Relaxed structures from a DFT study of these cases:
- tricarbonyl(trimethylenemethane)ruthenium adsorbed on a full inhibitor layer of dichlorodimethylsilane (bound by SiMe2Cl2 + H* → SiC2H6Cl* + HCl; 2.6 per nm²) on amorphous Si3N4 with 4.3 NH2 and 4.3 NH per nm²
- the reaction N-H* + Ru(tmm)(CO)3 → N-Ru(CO)3(tmm·H)* (Ru(tmm)(CO)3 = tricarbonyl(trimethylenemethane)ruthenium) at a full inhibitor layer of dichlorodimethylsilane (bound by SiMe2Cl2 + H* → SiC2H6Cl* + HCl; 2.6 per nm²) on amorphous Si3N4 with 4.3 NH2 and 4.3 NH per nm²
- tricarbonyl(trimethylenemethane)ruthenium adsorbed on a full inhibitor layer of dichlorodimethylsilane (bound by SiMe2Cl2 + H* → SiC2H6Cl* + HCl; 2.6 per nm²), less one molecule per cell, on amorphous Si3N4 with 4.3 NH2 and 4.3 NH per nm²
- the reaction N-H* + Ru(tmm)(CO)3 → N-Ru(CO)3(tmm·H)* (Ru(tmm)(CO)3 = tricarbonyl(trimethylenemethane)ruthenium) at a full inhibitor layer of dichlorodimethylsilane (bound by SiMe2Cl2 + H* → SiC2H6Cl* + HCl; 2.6 per nm²), less one molecule per cell, on amorphous Si3N4 with 4.3 NH2 and 4.3 NH per nm²
- the reaction Ru(tmm)(CO)3 → Ru(tmm)(CO)2* + CO (Ru(tmm)(CO)3 = tricarbonyl(trimethylenemethane)ruthenium) at a full inhibitor layer of dichlorodimethylsilane (bound by SiMe2Cl2 + H* → SiC2H6Cl* + HCl; 2.6 per nm²), less one molecule per cell, on amorphous Si3N4 with 4.3 NH2 and 4.3 NH per nm²

They can include metastable forms and reference structures, such as a clean host or a free molecule. Learned potentials proposed many of the starting structures, and made any amorphous part.

A slab (C13Cl3H49N46O3RuSi34), relaxed in r2SCAN+rVV10 with the first 39 atoms held:
149
Lattice="10.7284 0 0 0.5929 10.8538 0 0 0 30" pbc="T T F"
H 2.188 4.547 6
H 5.754 2.33 6.18
H 10.494 4.261 6.169
H 3.997 7.335 6.398
H 6.981 8.052 6.417
H 3.483 2.948 6.589
H 6.258 10.457 6.727
H 5.228 4.859 6.786
Si 1.007 4.577 6.898
H 1.956 8.568 7.009
H 10.335 1.802 7.178
N 3.734 6.919 7.282
Si 5.192 1.868 7.478
N 3.711 2.662 7.536
N 8.811 6.255 7.483
H 2.967 10.382 7.474
N 5.474 0.144 7.553
H 8.732 0.884 7.606
H 11.187 8.916 7.608
N 0.959 6.191 7.706
Si 7.428 7.49 7.714
N 8.138 0.096 7.828
Si 4.791 5.75 7.882
Si 2.231 7.385 7.867
N 10.335 8.554 8.019
N 1.193 3.546 8.275
Si 10.277 6.88 8.401
N 3.258 10.443 8.433
Si 10.619 2.415 8.501
N 6.178 6.616 8.522
Si 6.697 0.455 8.707
N 6.376 2.136 8.839
Si 2.889 3.427 8.774
Si 9.291 9.658 8.783
Si 8.696 4.95 8.914
N 7.897 8.588 8.904
N 9.094 3.269 8.985
N 3.942 4.813 9.137
N 2.371 7.853 9.543
Si 2.258 0.8 9.626
N 0.54 1.163 9.595
Si 3.47 9.265 9.644
Si 7.492 3.029 9.848
N 9.776 5.984 9.774
N 7.274 4.745 9.897
N 3.096 2.262 9.998
N 4.969 8.626 9.985
Si 6.619 8.926 10.019
Si 6.418 6.202 10.219
N 7.103 10.53 10.34
N 9.666 10.535 10.3
Si 3.936 5.062 10.821
N 3.404 10.567 10.829
Si 10.528 0.294 10.943
Si 2 7.037 11.084
N 6.957 7.628 11.146
N 5.008 6.261 11.245
N 2.317 5.308 11.252
Si 10.033 5.74 11.417
N 7.768 2.472 11.482
Si 8.444 10.283 11.467
Si 3.636 2.415 11.642
N 4.645 3.756 11.626
Si 4.743 7.939 11.616
N 0.969 9.686 11.624
N 10.53 4.1 11.698
N 0.412 7.019 11.707
N 3.046 7.997 12.115
N 4.732 1.244 12.276
N 10.437 1.358 12.345
Si 9.446 2.806 12.258
Si 1.43 4.2 12.319
Si 10.662 8.528 12.349
N 9.008 8.81 12.269
Si 4.327 10.696 12.306
H 5.083 4.039 12.492
N 8.719 6.024 12.484
Si 7.932 7.512 12.549
Si 6.485 1.699 12.556
N 2.177 2.642 12.565
N 5.177 9.258 12.663
N 7.288 0.22 12.856
Si 2.132 9.337 12.858
H 6.067 9.348 13.129
H 8.562 5.284 13.169
Si 1.23 1.397 13.436
N 2.896 10.804 13.387
H 7.83 0.107 13.703
N 9.104 3.474 13.803
N 1.315 4.905 13.893
H 1.146 5.905 13.87
H 4.443 6.004 13.928
N 0.864 8.625 13.852
N 6.444 2.575 14.047
H 6.791 3.526 14.034
H 3.9 3.728 14.044
N 7.214 7.801 14.095
H 9.89 3.971 14.217
H 8.565 2.967 14.48
H 2.112 4.73 14.488
H 4.019 7.602 14.519
H 7.831 8.476 14.551
H 6.406 10.714 14.643
C 4.522 6.672 14.787
H 10.636 2.316 14.907
N 0.728 1.732 15.043
C 3.876 3.312 15.044
H 4.715 10.839 15.129
H 2.905 2.841 15.175
H 9.695 6.343 15.198
C 5.133 0.331 15.35
Si 5.3 2.178 15.284
Si 6.249 7.066 15.305
H 9.184 1.153 15.501
Si 11.177 8.296 15.453
H 3.992 6.22 15.628
H 4.005 4.122 15.755
Cl 7.158 5.252 15.836
H 0.484 5.843 15.936
C 10.477 6.639 15.9
Cl 9.434 9.439 15.858
H 8.176 2.529 16.077
C 8.659 1.598 16.345
H 2.084 9.861 16.269
H 5.995 10.85 16.348
H 2.672 8.204 16.454
C 1.802 8.854 16.575
H 7.875 0.912 16.658
H 5.508 8.868 16.806
H 10.011 6.736 16.885
C 6.201 8.03 16.885
C 1.9 3.878 17.033
Ru 1.093 2.151 17.234
H 9.418 3.96 17.235
O 2.286 4.935 17.244
H 7.178 8.408 17.186
C 2.548 0.915 17.331
Cl 5.792 2.629 17.298
C 9.56 1.84 17.504
H 1.529 8.859 17.631
O 3.355 0.19 17.689
H 5.834 7.366 17.672
H 10.677 10.634 17.696
C 9.848 3.176 17.848
C 10.24 0.763 18.116
H 10.052 3.467 18.871
C 1.455 2.423 19.045
H 10.445 0.779 19.18
O 1.723 2.585 20.145

A slab (C11Cl2H44N46O3RuSi33), relaxed in r2SCAN+rVV10 with the first 39 atoms held:
140
Lattice="10.7284 0 0 0.5929 10.8538 0 0 0 27.5" pbc="T T F"
H 2.188 4.547 6
H 5.754 2.33 6.18
H 10.494 4.261 6.169
H 3.997 7.335 6.398
H 6.981 8.052 6.417
H 3.483 2.948 6.589
H 6.258 10.457 6.727
H 5.228 4.859 6.786
Si 1.007 4.577 6.898
H 1.956 8.568 7.009
H 10.335 1.802 7.178
N 3.734 6.919 7.282
Si 5.192 1.868 7.478
N 3.711 2.662 7.536
N 8.811 6.255 7.483
H 2.967 10.382 7.474
N 5.474 0.144 7.553
H 8.732 0.884 7.605
H 11.187 8.916 7.608
N 0.959 6.191 7.706
Si 7.428 7.49 7.714
N 8.138 0.096 7.828
Si 4.791 5.75 7.882
Si 2.231 7.385 7.867
N 10.335 8.554 8.019
N 1.193 3.546 8.275
Si 10.277 6.88 8.401
N 3.258 10.443 8.433
Si 10.619 2.415 8.501
N 6.178 6.616 8.522
Si 6.697 0.455 8.707
N 6.376 2.136 8.839
Si 2.889 3.427 8.774
Si 9.291 9.658 8.783
Si 8.696 4.95 8.914
N 7.897 8.588 8.904
N 9.094 3.269 8.985
N 3.942 4.813 9.137
N 2.371 7.853 9.543
Si 2.263 0.795 9.617
N 0.541 1.137 9.555
Si 3.488 9.26 9.629
Si 7.497 3.03 9.838
N 9.789 5.972 9.791
N 7.274 4.742 9.891
N 3.068 2.264 10.005
N 4.983 8.627 10.002
Si 6.642 8.919 10.045
Si 6.427 6.201 10.22
N 7.104 10.533 10.346
N 9.648 10.523 10.308
Si 3.921 5.091 10.822
N 3.428 10.557 10.81
Si 10.529 0.267 10.887
Si 1.968 7.054 11.092
N 7.03 7.597 11.124
N 5.012 6.28 11.241
N 2.296 5.335 11.265
N 7.789 2.46 11.452
Si 10.02 5.741 11.451
Si 8.431 10.342 11.504
Si 3.65 2.449 11.631
N 4.636 3.787 11.591
Si 4.71 7.939 11.615
N 0.974 9.668 11.574
N 10.522 4.113 11.805
N 0.385 7.043 11.753
N 3.033 7.99 12.132
N 4.74 1.269 12.245
N 10.488 1.346 12.265
Si 9.436 2.77 12.276
Si 4.379 10.708 12.267
H 5.146 3.986 12.446
Si 1.442 4.261 12.399
Si 10.642 8.569 12.381
N 8.976 8.865 12.355
Si 6.457 1.772 12.542
N 8.706 6.019 12.526
N 2.228 2.708 12.611
Si 7.926 7.518 12.57
N 5.247 9.27 12.6
Si 2.15 9.371 12.806
N 7.381 0.379 12.881
Si 1.262 1.404 13.246
H 8.628 5.35 13.288
N 2.935 10.825 13.315
H 5.798 9.178 13.439
N 6.213 2.881 13.815
H 8.025 10.764 13.771
N 9.04 3.218 13.896
H 4.838 5.442 13.914
N 0.88 8.751 13.859
N 1.387 4.963 13.972
H 1.313 5.972 14.015
N 7.189 7.74 14.14
H 6.95 3.471 14.174
H 4.022 6.946 14.33
H 5.429 2.777 14.439
H 9.871 3.561 14.373
H 8.643 2.483 14.47
H 2.073 4.633 14.635
H 7.703 8.496 14.592
C 4.693 6.172 14.711
N 0.766 1.799 14.838
H 10.716 1.281 15.222
Si 6.284 6.881 15.323
O 6.079 10.76 15.25
H 1.5 1.878 15.529
H 4.201 5.666 15.544
H 9.732 6.811 15.454
Si 0.519 8.759 15.503
Cl 9.661 10.174 15.843
Cl 7.385 5.247 16.046
C 10.505 7.184 16.131
H 2.382 10.252 16.108
H 0.534 6.4 16.21
C 5.412 0.427 16.269
H 2.737 8.564 16.5
C 1.958 9.334 16.519
H 5.232 8.693 16.625
C 6.015 7.956 16.813
O 3.662 3.659 16.983
H 10.051 7.322 17.115
H 6.923 8.487 17.106
H 8.034 1.76 17.204
C 4.289 2.775 17.358
H 1.679 9.501 17.56
H 5.699 7.337 17.655
C 7.363 2.226 17.915
H 7.333 3.307 17.913
Ru 5.322 1.287 17.965
H 8.196 10.456 18.295
C 3.88 0.267 18.701
C 6.937 0.107 18.984
C 7.041 1.527 19.118
O 3.657 10.499 19.208
H 7.175 10.381 19.827
C 6.024 2.138 19.918
H 5.977 3.219 19.961
H 5.654 1.608 20.786

A slab (C11Cl2H44N46O3RuSi33), relaxed in r2SCAN+rVV10 with the first 39 atoms held:
140
Lattice="10.7284 0 0 0.5929 10.8538 0 0 0 27.5" pbc="T T F"
H 2.188 4.547 6
H 5.754 2.33 6.18
H 10.494 4.261 6.169
H 3.997 7.335 6.398
H 6.981 8.052 6.417
H 3.483 2.948 6.589
H 6.258 10.457 6.727
H 5.228 4.859 6.786
Si 1.007 4.577 6.898
H 1.956 8.568 7.009
H 10.335 1.802 7.178
N 3.734 6.919 7.282
Si 5.192 1.868 7.478
N 3.711 2.662 7.536
N 8.811 6.255 7.483
H 2.967 10.382 7.474
N 5.474 0.144 7.553
H 8.732 0.884 7.605
H 11.187 8.916 7.608
N 0.959 6.191 7.706
Si 7.428 7.49 7.714
N 8.138 0.096 7.828
Si 4.791 5.75 7.882
Si 2.231 7.385 7.867
N 10.335 8.554 8.019
N 1.193 3.546 8.275
Si 10.277 6.88 8.401
N 3.258 10.443 8.433
Si 10.619 2.415 8.501
N 6.178 6.616 8.522
Si 6.697 0.455 8.707
N 6.376 2.136 8.839
Si 2.889 3.427 8.774
Si 9.291 9.658 8.783
Si 8.696 4.95 8.914
N 7.897 8.588 8.904
N 9.094 3.269 8.985
N 3.942 4.813 9.137
N 2.371 7.853 9.543
Si 2.259 0.795 9.615
N 0.538 1.14 9.559
Si 3.482 9.26 9.636
Si 7.496 3.03 9.844
N 9.787 5.977 9.787
N 7.274 4.746 9.893
N 3.069 2.264 10.002
N 4.98 8.628 9.994
Si 6.631 8.925 10.026
Si 6.419 6.202 10.223
N 7.098 10.533 10.347
N 9.644 10.524 10.303
Si 3.924 5.082 10.824
N 3.415 10.561 10.81
Si 10.522 0.269 10.888
Si 1.99 7.055 11.095
N 5.008 6.274 11.243
N 6.977 7.627 11.154
N 2.304 5.332 11.269
Si 10.033 5.742 11.44
N 7.785 2.462 11.463
Si 8.428 10.316 11.495
Si 3.64 2.441 11.632
N 4.632 3.776 11.602
Si 4.755 7.946 11.628
N 0.972 9.672 11.576
N 0.404 7.036 11.749
N 10.525 4.113 11.786
N 3.055 8.007 12.123
N 4.729 1.256 12.242
N 10.455 1.348 12.268
Si 9.43 2.787 12.274
N 8.994 8.843 12.32
Si 4.351 10.704 12.277
Si 1.439 4.253 12.388
Si 10.656 8.558 12.373
Si 6.443 1.752 12.536
H 5.121 3.985 12.467
N 8.705 6.01 12.495
N 2.208 2.695 12.598
Si 7.939 7.51 12.569
N 5.191 9.267 12.685
Si 2.148 9.366 12.811
N 7.264 0.281 12.876
H 6.111 9.422 13.072
Si 1.239 1.395 13.246
H 8.624 5.338 13.256
N 2.914 10.83 13.317
H 7.72 0.106 13.762
N 6.251 2.838 13.829
N 9.063 3.283 13.888
N 0.88 8.737 13.856
N 1.368 4.945 13.969
H 4.764 5.49 14.026
H 1.25 5.952 13.995
H 6.955 3.502 14.113
N 7.234 7.74 14.129
H 9.896 3.646 14.349
H 3.97 7.047 14.281
H 8.619 2.629 14.519
H 5.489 2.743 14.479
H 7.7 8.546 14.543
H 2.132 4.683 14.575
C 4.624 6.303 14.741
N 0.726 1.734 14.843
H 10.569 1.338 15.128
Si 6.226 7.024 15.323
H 9.723 6.799 15.508
Si 0.527 8.746 15.505
H 1.409 1.575 15.57
H 4.119 5.888 15.619
O 3.735 2.967 15.715
Cl 9.674 10.152 15.86
C 10.538 7.16 16.139
H 2.369 10.259 16.118
Cl 7.208 5.392 16.206
H 0.575 6.38 16.153
H 5.435 9.152 16.24
H 2.781 8.57 16.425
C 1.983 9.314 16.502
C 3.11 3.245 16.636
C 5.976 8.294 16.651
O 10.022 3.741 16.985
H 6.933 8.648 17.042
H 10.149 7.277 17.153
C 0.36 3.718 17.388
H 5.397 7.888 17.482
H 1.731 9.423 17.558
Ru 2.097 3.593 18.205
C 2.458 5.466 18.321
H 2.643 0.791 18.392
O 2.7 6.581 18.428
C 1.911 1.45 18.842
H 0.891 1.087 18.855
H 4.415 2.288 19.239
C 3.643 2.909 19.675
C 2.336 2.359 19.862
H 0.31 2.968 20.345
C 1.342 3.291 20.296
H 3.982 3.689 20.346
H 1.629 4.077 20.982

A slab (C11Cl2H44N46O3RuSi33), relaxed in r2SCAN+rVV10 with the first 39 atoms held:
140
Lattice="10.7284 0 0 0.5929 10.8538 0 0 0 27.5" pbc="T T F"
H 2.188 4.547 6
H 5.754 2.33 6.18
H 10.494 4.261 6.169
H 3.997 7.335 6.398
H 6.981 8.052 6.417
H 3.483 2.948 6.589
H 6.258 10.457 6.727
H 5.228 4.859 6.786
Si 1.007 4.577 6.898
H 1.956 8.568 7.009
H 10.335 1.802 7.178
N 3.734 6.919 7.282
Si 5.192 1.868 7.478
N 3.711 2.662 7.536
N 8.811 6.255 7.483
H 2.967 10.382 7.474
N 5.474 0.144 7.553
H 8.732 0.884 7.605
H 11.187 8.916 7.608
N 0.959 6.191 7.706
Si 7.428 7.49 7.714
N 8.138 0.096 7.828
Si 4.791 5.75 7.882
Si 2.231 7.385 7.867
N 10.335 8.554 8.019
N 1.193 3.546 8.275
Si 10.277 6.88 8.401
N 3.258 10.443 8.433
Si 10.619 2.415 8.501
N 6.178 6.616 8.522
Si 6.697 0.455 8.707
N 6.376 2.136 8.839
Si 2.889 3.427 8.774
Si 9.291 9.658 8.783
Si 8.696 4.95 8.914
N 7.897 8.588 8.904
N 9.094 3.269 8.985
N 3.942 4.813 9.137
N 2.371 7.853 9.543
Si 2.263 0.795 9.617
N 0.541 1.137 9.555
Si 3.488 9.26 9.629
Si 7.497 3.03 9.838
N 9.789 5.972 9.791
N 7.274 4.742 9.891
N 3.068 2.264 10.005
N 4.983 8.627 10.002
Si 6.642 8.919 10.045
Si 6.427 6.201 10.219
N 7.104 10.533 10.346
N 9.648 10.523 10.308
Si 3.921 5.091 10.822
N 3.428 10.557 10.81
Si 10.529 0.267 10.887
Si 1.968 7.053 11.093
N 7.029 7.597 11.124
N 5.012 6.28 11.241
N 2.296 5.335 11.266
N 7.789 2.46 11.452
Si 10.02 5.741 11.451
Si 8.431 10.342 11.504
Si 3.65 2.45 11.631
N 4.636 3.786 11.59
Si 4.711 7.939 11.615
N 0.974 9.667 11.574
N 10.521 4.112 11.804
N 0.385 7.043 11.753
N 3.033 7.989 12.132
N 4.74 1.269 12.245
N 10.488 1.346 12.265
Si 9.437 2.769 12.276
Si 4.379 10.708 12.267
H 5.147 3.984 12.445
Si 1.442 4.261 12.399
Si 10.643 8.569 12.38
N 8.976 8.865 12.355
Si 6.457 1.772 12.542
N 8.706 6.019 12.526
N 2.228 2.708 12.611
Si 7.926 7.518 12.57
N 5.247 9.27 12.599
Si 2.15 9.37 12.806
N 7.381 0.379 12.882
Si 1.262 1.404 13.246
H 8.628 5.35 13.288
N 2.935 10.825 13.315
H 5.796 9.177 13.441
N 6.215 2.884 13.813
H 8.026 10.764 13.771
N 9.041 3.217 13.896
H 4.848 5.44 13.9
N 0.88 8.751 13.859
N 1.385 4.963 13.972
H 1.309 5.972 14.015
N 7.189 7.739 14.14
H 6.956 3.47 14.171
H 4.02 6.934 14.325
H 5.436 2.777 14.443
H 9.872 3.563 14.372
H 8.648 2.481 14.471
H 2.071 4.635 14.635
H 7.701 8.496 14.592
C 4.697 6.162 14.702
N 0.768 1.799 14.838
H 10.717 1.281 15.223
O 6.058 10.767 15.249
Si 6.282 6.878 15.321
H 1.502 1.874 15.529
H 4.206 5.647 15.531
H 9.724 6.821 15.453
Si 0.518 8.762 15.503
Cl 9.663 10.182 15.84
Cl 7.389 5.249 16.047
C 10.498 7.189 16.129
H 2.389 10.246 16.102
H 0.523 6.402 16.207
C 5.388 0.431 16.269
H 2.73 8.559 16.511
C 1.957 9.334 16.519
H 5.226 8.692 16.614
C 6.004 7.952 16.809
O 3.642 3.667 17.008
H 10.045 7.328 17.113
H 6.912 8.48 17.109
H 8.009 1.756 17.196
C 4.269 2.779 17.372
H 5.68 7.334 17.648
H 1.673 9.512 17.557
C 7.342 2.222 17.912
H 7.316 3.303 17.913
Ru 5.302 1.286 17.968
H 8.174 10.451 18.283
C 3.861 0.269 18.71
C 6.919 0.101 18.977
C 7.025 1.52 19.114
O 3.64 10.501 19.22
H 7.159 10.373 19.819
C 6.014 2.13 19.92
H 5.968 3.21 19.967
H 5.646 1.597 20.789

A slab (C11Cl2H44N46O3RuSi33), relaxed in r2SCAN+rVV10 with the first 39 atoms held:
140
Lattice="10.7284 0 0 0.5929 10.8538 0 0 0 27.5" pbc="T T F"
H 2.188 4.547 6
H 5.754 2.33 6.18
H 10.494 4.261 6.169
H 3.997 7.335 6.398
H 6.981 8.052 6.417
H 3.483 2.948 6.589
H 6.258 10.457 6.727
H 5.228 4.859 6.786
Si 1.007 4.577 6.898
H 1.956 8.568 7.009
H 10.335 1.802 7.178
N 3.734 6.919 7.282
Si 5.192 1.868 7.478
N 3.711 2.662 7.536
N 8.811 6.255 7.483
H 2.967 10.382 7.474
N 5.474 0.144 7.553
H 8.732 0.884 7.605
H 11.187 8.916 7.608
N 0.959 6.191 7.706
Si 7.428 7.49 7.714
N 8.138 0.096 7.828
Si 4.791 5.75 7.882
Si 2.231 7.385 7.867
N 10.335 8.554 8.019
N 1.193 3.546 8.275
Si 10.277 6.88 8.401
N 3.258 10.443 8.433
Si 10.619 2.415 8.501
N 6.178 6.616 8.522
Si 6.697 0.455 8.707
N 6.376 2.136 8.839
Si 2.889 3.427 8.774
Si 9.291 9.658 8.783
Si 8.696 4.95 8.914
N 7.897 8.588 8.904
N 9.094 3.269 8.985
N 3.942 4.813 9.137
N 2.371 7.853 9.543
Si 2.266 0.799 9.617
N 0.546 1.152 9.572
Si 3.477 9.261 9.639
N 9.779 5.98 9.779
Si 7.498 3.029 9.851
N 7.277 4.746 9.9
N 3.085 2.266 10.002
N 4.975 8.627 9.988
Si 6.625 8.928 10.024
Si 6.418 6.204 10.224
N 7.103 10.534 10.338
N 9.657 10.54 10.296
Si 3.934 5.07 10.827
N 3.415 10.565 10.813
Si 10.533 0.275 10.902
Si 1.995 7.049 11.093
N 5.007 6.271 11.244
N 6.963 7.632 11.156
N 2.317 5.324 11.284
Si 10.017 5.748 11.428
N 7.789 2.46 11.474
Si 8.437 10.306 11.478
Si 3.654 2.443 11.632
N 4.663 3.773 11.621
Si 4.753 7.944 11.625
N 0.98 9.674 11.585
N 10.503 4.108 11.748
N 0.401 7.031 11.718
N 3.054 8.002 12.116
N 4.725 1.25 12.244
N 10.476 1.351 12.298
Si 9.434 2.787 12.282
N 9.013 8.833 12.272
Si 4.347 10.701 12.28
Si 1.41 4.25 12.359
Si 10.665 8.549 12.353
Si 6.455 1.721 12.54
H 4.997 4.049 12.538
N 8.71 6.036 12.506
N 2.207 2.71 12.58
Si 7.934 7.538 12.567
N 5.191 9.271 12.663
Si 2.142 9.342 12.829
N 7.265 0.244 12.86
H 6.074 9.379 13.14
H 8.531 5.31 13.195
Si 1.286 1.401 13.254
N 2.899 10.816 13.328
H 7.754 0.122 13.738
N 9.095 3.31 13.882
N 1.162 4.922 13.934
H 0.637 5.788 13.9
N 0.876 8.694 13.852
N 6.35 2.65 13.954
H 6.768 3.56 14.069
N 7.272 7.87 14.124
H 4.268 6.654 14.166
H 9.79 3.905 14.318
H 5.501 2.574 14.489
H 8.521 2.807 14.542
H 1.987 5.102 14.489
H 7.823 8.648 14.484
O 4.079 4.292 14.67
N 0.922 1.735 14.953
H 0.221 2.467 15.017
H 4.14 8.186 15.031
H 9.365 6.785 15.051
C 4.524 7.166 15.092
C 3.46 3.533 15.295
H 0.483 0.917 15.376
Si 6.333 7.255 15.435
Si 11.129 8.512 15.467
C 10.1 7.017 15.819
Cl 6.98 5.315 15.885
H 10.75 6.15 15.945
H 4.032 6.644 15.914
Cl 9.846 10.173 15.895
H 3.913 10.592 15.871
H 4.844 0.754 15.995
C 3.827 0.577 16.332
Ru 2.528 2.411 16.429
H 2.57 9.234 16.513
C 1.76 8.538 16.719
H 9.568 7.142 16.764
H 2.187 7.535 16.775
H 6.244 9.309 16.769
C 6.655 8.307 16.922
C 1.534 3.808 17.193
H 7.716 8.406 17.15
C 3.461 1.017 17.642
H 1.514 0.041 17.668
H 5.041 2.515 17.669
O 1.028 4.687 17.743
H 1.347 8.766 17.704
H 6.153 7.878 17.79
C 2.09 0.885 18.019
C 4.035 2.288 18.001
H 3.741 2.741 18.94
H 1.776 1.31 18.964
C 3.977 8.801 19.507
O 3.797 9.437 20.418

A slab (C10Cl2H44N46O2RuSi33), relaxed in r2SCAN+rVV10 with the first 39 atoms held:
138
Lattice="10.7284 0 0 0.5929 10.8538 0 0 0 27.5" pbc="T T F"
H 2.188 4.547 6
H 5.754 2.33 6.18
H 10.494 4.261 6.169
H 3.997 7.335 6.398
H 6.981 8.052 6.417
H 3.483 2.948 6.589
H 6.258 10.457 6.727
H 5.228 4.859 6.786
Si 1.007 4.577 6.898
H 1.956 8.568 7.009
H 10.335 1.802 7.178
N 3.734 6.919 7.282
Si 5.192 1.868 7.478
N 3.711 2.662 7.536
N 8.811 6.255 7.483
H 2.967 10.382 7.474
N 5.474 0.144 7.553
H 8.732 0.884 7.605
H 11.187 8.916 7.608
N 0.959 6.191 7.706
Si 7.428 7.49 7.714
N 8.138 0.096 7.828
Si 4.791 5.75 7.882
Si 2.231 7.385 7.867
N 10.335 8.554 8.019
N 1.193 3.546 8.275
Si 10.277 6.88 8.401
N 3.258 10.443 8.433
Si 10.619 2.415 8.501
N 6.178 6.616 8.522
Si 6.697 0.455 8.707
N 6.376 2.136 8.839
Si 2.889 3.427 8.774
Si 9.291 9.658 8.783
Si 8.696 4.95 8.914
N 7.897 8.588 8.904
N 9.094 3.269 8.985
N 3.942 4.813 9.137
N 2.371 7.853 9.543
Si 2.266 0.798 9.617
N 0.547 1.156 9.575
Si 3.478 9.26 9.639
N 9.779 5.98 9.78
Si 7.498 3.028 9.851
N 7.279 4.746 9.902
N 3.087 2.263 9.998
N 4.976 8.626 9.989
Si 6.626 8.926 10.025
Si 6.418 6.203 10.225
N 7.102 10.533 10.336
N 9.657 10.549 10.296
Si 3.937 5.067 10.827
N 3.417 10.564 10.814
Si 10.535 0.278 10.904
Si 1.999 7.047 11.093
N 5.006 6.269 11.245
N 6.96 7.631 11.162
N 2.321 5.323 11.294
Si 10.017 5.747 11.428
N 7.793 2.457 11.474
Si 8.436 10.309 11.474
Si 3.66 2.442 11.624
N 4.676 3.765 11.601
Si 4.757 7.943 11.626
N 0.984 9.672 11.568
N 10.5 4.105 11.748
N 0.403 7.03 11.711
N 3.056 8.002 12.119
N 4.726 1.248 12.244
N 10.485 1.348 12.313
Si 9.436 2.781 12.285
Si 10.663 8.55 12.336
N 9.012 8.833 12.26
Si 4.348 10.699 12.282
Si 1.407 4.248 12.359
Si 6.455 1.72 12.539
H 5.022 4.04 12.514
N 8.718 6.04 12.516
N 2.212 2.712 12.571
Si 7.938 7.54 12.572
N 5.193 9.271 12.667
Si 2.14 9.345 12.819
N 7.262 0.242 12.857
H 6.087 9.393 13.12
H 8.53 5.309 13.198
Si 1.301 1.405 13.263
N 2.9 10.813 13.329
H 7.752 0.116 13.734
N 0.861 8.707 13.837
N 6.343 2.661 13.943
N 9.085 3.304 13.885
N 1.133 4.906 13.941
H 0.528 5.719 13.918
H 6.802 3.547 14.075
N 7.288 7.877 14.135
H 4.226 6.795 14.214
H 9.808 3.86 14.327
H 5.495 2.594 14.48
H 8.556 2.755 14.547
O 4.063 4.43 14.503
H 1.95 5.171 14.475
H 7.829 8.669 14.48
N 1.019 1.77 14.978
H 0.407 2.576 15.067
C 3.528 3.61 15.129
H 4.174 8.293 15.138
H 9.454 6.773 15.207
C 4.524 7.258 15.152
H 0.529 1.004 15.436
Si 6.345 7.287 15.453
Si 11.101 8.633 15.451
H 5.106 0.839 15.735
Cl 9.687 10.214 15.753
Cl 6.956 5.33 15.885
C 10.209 7.085 15.929
H 4.229 10.61 15.906
H 10.928 6.272 16.049
H 4.032 6.721 15.967
C 4.148 0.661 16.212
Ru 2.773 2.446 16.349
H 2.345 9.821 16.289
C 1.734 8.99 16.641
H 2.377 8.117 16.755
H 6.412 9.354 16.777
H 9.715 7.209 16.895
C 6.708 8.315 16.949
H 5.407 2.765 17.227
C 1.787 3.808 17.182
H 7.761 8.306 17.226
C 3.932 1.19 17.522
H 1.326 9.241 17.621
C 4.47 2.51 17.709
O 1.289 4.673 17.762
H 6.129 7.944 17.797
H 2.104 0.09 17.923
C 2.641 1.009 18.099
H 4.277 3.02 18.646
H 2.43 1.507 19.037
